Relaxed structures: Pm-3m NdZn(110) on Fm-3m TiN(100)

6 cells of NdZn(110) on 13 of TiN(100), with [001] along [015]; the film is strained by +4.5% and −1.5% in the plane and −0.8% along its normal. The learned potential PET-MAD placed the film on the substrate, for up to three pairs of terminations. DFT then relaxed up to 6 Å on each side of the interface, with the rest of the substrate held and the rest of the film rigid, and the same atoms of each slab alone.

The interface (78 N, 30 Nd, 78 Ti and 30 Zn atoms), relaxed in r2SCAN+rVV10:
216
Lattice="-8.9787 -5.9858 0 5.9858 -8.9787 0 0 0 38.4" pbc="T T F"
N -2.991 -11.972 7.346
N 0.001 -11.972 7.346
N -5.984 -8.979 7.346
N -2.992 -8.979 7.346
N 0.001 -8.979 7.346
N 2.994 -8.979 7.346
N -5.984 -5.986 7.346
N -2.991 -5.986 7.346
N 0.001 -5.986 7.346
N 2.994 -5.986 7.346
N -2.991 -2.993 7.346
N 0.001 -2.993 7.346
N 0.001 0 7.346
Ti -1.496 -13.471 7.529
Ti -4.489 -10.478 7.529
Ti -1.496 -10.478 7.529
Ti 1.497 -10.478 7.529
Ti -7.482 -7.485 7.529
Ti -4.489 -7.485 7.529
Ti -1.496 -7.485 7.529
Ti 1.496 -7.485 7.529
Ti 4.489 -7.485 7.529
Ti -4.489 -4.492 7.529
Ti -1.496 -4.492 7.529
Ti 1.496 -4.492 7.529
Ti -1.496 -1.499 7.529
N -1.497 -13.47 9.509
Ti -2.995 -11.974 9.53
Ti -0.002 -11.974 9.53
N -4.49 -10.477 9.509
N -1.497 -10.477 9.509
N 1.496 -10.477 9.509
Ti -5.988 -8.981 9.53
Ti -2.995 -8.981 9.53
Ti -0.002 -8.981 9.53
Ti 2.991 -8.981 9.53
N -7.482 -7.484 9.509
N -4.49 -7.484 9.509
N -1.497 -7.484 9.509
N 1.496 -7.484 9.509
N 4.489 -7.484 9.509
Ti -5.988 -5.988 9.53
Ti -2.995 -5.988 9.53
Ti -0.002 -5.988 9.53
Ti 2.991 -5.988 9.53
N -4.49 -4.491 9.509
N -1.497 -4.491 9.509
N 1.496 -4.491 9.509
Ti -2.995 -2.995 9.53
Ti -0.002 -2.995 9.53
N -1.497 -1.498 9.509
Ti -0.002 -0.002 9.53
Ti -1.499 -13.468 11.61
N -2.993 -11.973 11.639
N 0 -11.973 11.639
Ti -4.492 -10.475 11.61
Ti -1.499 -10.475 11.61
Ti 1.494 -10.475 11.61
N -5.986 -8.98 11.639
N -2.993 -8.98 11.639
N 0 -8.98 11.639
N 2.992 -8.98 11.639
Ti -7.485 -7.482 11.61
Ti -4.492 -7.482 11.61
Ti -1.499 -7.482 11.61
Ti 1.494 -7.482 11.61
Ti 4.487 -7.482 11.61
N -5.986 -5.987 11.639
N -2.993 -5.987 11.639
N 0 -5.987 11.639
N 2.992 -5.987 11.639
Ti -4.492 -4.49 11.61
Ti -1.499 -4.49 11.61
Ti 1.494 -4.49 11.61
N -2.993 -2.994 11.639
N 0 -2.994 11.639
Ti -1.499 -1.497 11.61
N -0.001 -0.001 11.639
N -1.5 -13.469 13.711
Ti -2.992 -11.97 13.749
Ti -0.001 -11.97 13.74
N -4.494 -10.476 13.711
N -1.498 -10.477 13.72
N 1.495 -10.478 13.719
Ti -5.987 -8.979 13.742
Ti -2.996 -8.982 13.744
Ti 2.988 -8.979 13.749
N -7.488 -7.483 13.715
N -4.49 -7.485 13.704
N -1.5 -7.485 13.714
N 1.492 -7.484 13.72
N 4.486 -7.483 13.719
Ti -5.993 -5.989 13.744
Ti -2.994 -5.986 13.744
Ti -0.002 -5.988 13.74
Ti 2.99 -5.989 13.75
N -4.492 -4.491 13.715
N -1.497 -4.491 13.718
N 1.495 -4.491 13.714
Ti -2.993 -2.993 13.748
Ti -0.001 -2.993 13.749
N -1.502 -1.497 13.718
Ti -0.008 -0.004 13.741
Ti -0.006 -8.983 13.752
Ti -1.505 -13.469 15.828
N -2.997 -11.969 15.845
Ti -4.484 -10.476 15.826
Ti 1.483 -10.478 15.844
N -5.99 -8.978 15.84
Ti -7.495 -7.485 15.846
Ti -4.498 -7.474 15.812
Ti -1.49 -7.49 15.831
N -5.994 -5.989 15.829
N -2.993 -5.983 15.83
N 2.988 -5.992 15.839
Ti -4.492 -4.5 15.848
Ti 1.48 -4.491 15.829
Ti -1.495 -1.501 15.837
N -0.001 -11.977 15.855
Ti -1.497 -10.479 15.858
N -2.997 -8.98 15.854
N -0.004 -8.987 15.858
N 2.989 -8.977 15.853
N 5.976 -8.978 15.858
Ti 1.487 -7.492 15.858
Ti 4.484 -7.475 15.857
N -0.002 -5.991 15.859
Ti -1.488 -4.489 15.852
N -2.996 -3.002 15.85
N -0.004 -2.991 15.855
Ti -5.963 -8.979 17.848
Ti -6.024 -6.014 17.835
Ti -2.974 -6.01 17.834
Ti 2.982 -5.963 17.841
N -1.504 -13.471 17.905
Ti 0.021 -12.013 17.885
Ti -2.968 -11.949 17.858
Ti -0.029 -9.004 17.877
Ti 2.987 -8.994 17.87
Ti 5.951 -8.967 17.891
Ti -3.048 -8.94 17.885
N -1.514 -7.483 17.943
Ti 0 -5.997 17.887
N 1.513 -4.495 17.934
Ti -2.985 -2.995 17.867
Ti 0.007 -2.985 17.875
N -4.501 -10.463 17.995
N -1.5 -10.48 18.032
N 1.503 -10.507 17.97
N -7.493 -7.491 18.03
N -4.498 -7.463 17.956
N 1.474 -7.506 18.026
N 4.488 -7.453 18.011
N -4.496 -4.53 17.997
N -1.476 -4.481 18.026
N -1.514 -1.485 17.97
Zn -1.5 -13.519 20.034
Zn 1.629 -10.935 20.124
Zn -1.721 -7.332 20.086
Zn 1.731 -4.702 20.065
Zn -1.7 -1.133 20.186
Zn -4.674 -9.609 20.342
Nd 4.502 -6.958 20.503
Nd -4.5 -5.19 20.461
Nd -1.51 -10.445 20.563
Nd 1.361 -7.786 20.557
Nd -7.491 -7.602 20.56
Nd -1.355 -4.282 20.57
Nd -3.211 -8.133 22.746
Nd 2.827 -10.635 22.857
Nd 2.779 -4.222 22.904
Nd -3.125 -14.71 22.997
Nd -0.215 -12.663 22.956
Zn -3.236 -11.354 22.987
Zn -0.089 -9.353 23.044
Zn -5.998 -6.834 23.043
Zn 2.924 -7.401 23.124
Nd -0.244 -6.242 23.052
Zn -3.125 -4.828 23.108
Zn -0.15 -2.881 23.052
Zn -1.578 -13.671 25.529
Nd -4.57 -12.424 25.529
Zn 1.415 -11.675 25.529
Nd -1.578 -10.428 25.529
Zn 4.408 -9.68 25.529
Zn -4.571 -9.181 25.529
Nd 1.415 -8.433 25.529
Nd -7.563 -7.934 25.529
Zn -1.578 -7.186 25.529
Nd -4.57 -5.939 25.529
Zn 1.415 -5.191 25.529
Nd -1.578 -3.944 25.529
Nd -3.072 -14.677 28.124
Nd -0.079 -12.682 28.124
Nd 2.913 -10.686 28.124
Nd -6.065 -10.188 28.124
Nd -3.072 -8.192 28.124
Nd -0.079 -6.197 28.124
Zn -3.069 -11.426 28.279
Zn -0.076 -9.431 28.279
Zn 2.917 -7.436 28.279
Zn -6.062 -6.937 28.279
Zn -3.069 -4.942 28.279
Zn -0.076 -2.946 28.279
Zn -1.56 -13.7 30.73
Zn 1.433 -11.705 30.73
Zn 4.426 -9.71 30.73
Zn -4.553 -9.211 30.73
Zn -1.56 -7.216 30.73
Zn 1.433 -5.22 30.73
Nd -4.554 -12.453 30.834
Nd -1.561 -10.458 30.834
Nd 1.432 -8.463 30.834
Nd -7.546 -7.964 30.834
Nd -4.554 -5.968 30.834
Nd -1.561 -3.973 30.834

The strained slab of Pm-3m NdZn(110) alone (30 Nd and 30 Zn atoms), relaxed in r2SCAN+rVV10:
60
Lattice="-8.9787 -5.9858 0 5.9858 -8.9787 0 0 0 24" pbc="T T F"
Zn -1.666 -13.63 6.959
Nd -4.659 -12.383 6.997
Zn 1.327 -11.635 6.959
Nd -1.666 -10.387 6.996
Zn 4.32 -9.639 6.959
Zn -4.659 -9.141 6.96
Nd 1.326 -8.392 6.996
Nd -7.652 -7.893 6.996
Zn -1.666 -7.145 6.96
Nd -4.659 -5.898 6.996
Zn 1.327 -5.15 6.959
Nd -1.666 -3.903 6.997
Zn -3.165 -11.381 9.425
Zn -0.172 -9.386 9.425
Zn 2.821 -7.391 9.425
Zn -6.158 -6.892 9.425
Zn -3.165 -4.897 9.425
Zn -0.172 -2.902 9.425
Nd -3.164 -14.624 9.451
Nd -0.172 -12.629 9.451
Nd 2.821 -10.634 9.451
Nd -6.158 -10.135 9.451
Nd -3.164 -8.14 9.451
Nd -0.172 -6.145 9.451
Zn -1.669 -13.625 11.991
Nd -4.662 -12.378 11.991
Zn 1.324 -11.63 11.991
Nd -1.669 -10.383 11.991
Zn 4.316 -9.634 11.991
Zn -4.662 -9.136 11.991
Nd 1.323 -8.387 11.991
Nd -7.655 -7.888 11.991
Zn -1.669 -7.14 11.991
Nd -4.662 -5.893 11.991
Zn 1.324 -5.145 11.991
Nd -1.669 -3.898 11.991
Nd -3.164 -14.631 14.585
Nd -0.171 -12.636 14.585
Nd 2.822 -10.641 14.585
Nd -6.157 -10.142 14.585
Nd -3.164 -8.147 14.585
Nd -0.171 -6.151 14.585
Zn -3.161 -11.38 14.741
Zn -0.168 -9.385 14.741
Zn 2.825 -7.39 14.741
Zn -6.154 -6.891 14.741
Zn -3.161 -4.896 14.741
Zn -0.168 -2.9 14.741
Zn -1.651 -13.655 17.191
Zn 1.342 -11.659 17.191
Zn 4.334 -9.664 17.191
Zn -4.644 -9.165 17.191
Zn -1.651 -7.17 17.191
Zn 1.342 -5.175 17.191
Nd -4.645 -12.407 17.296
Nd -1.653 -10.412 17.296
Nd 1.34 -8.417 17.296
Nd -7.638 -7.918 17.296
Nd -4.645 -5.923 17.296
Nd -1.652 -3.927 17.296
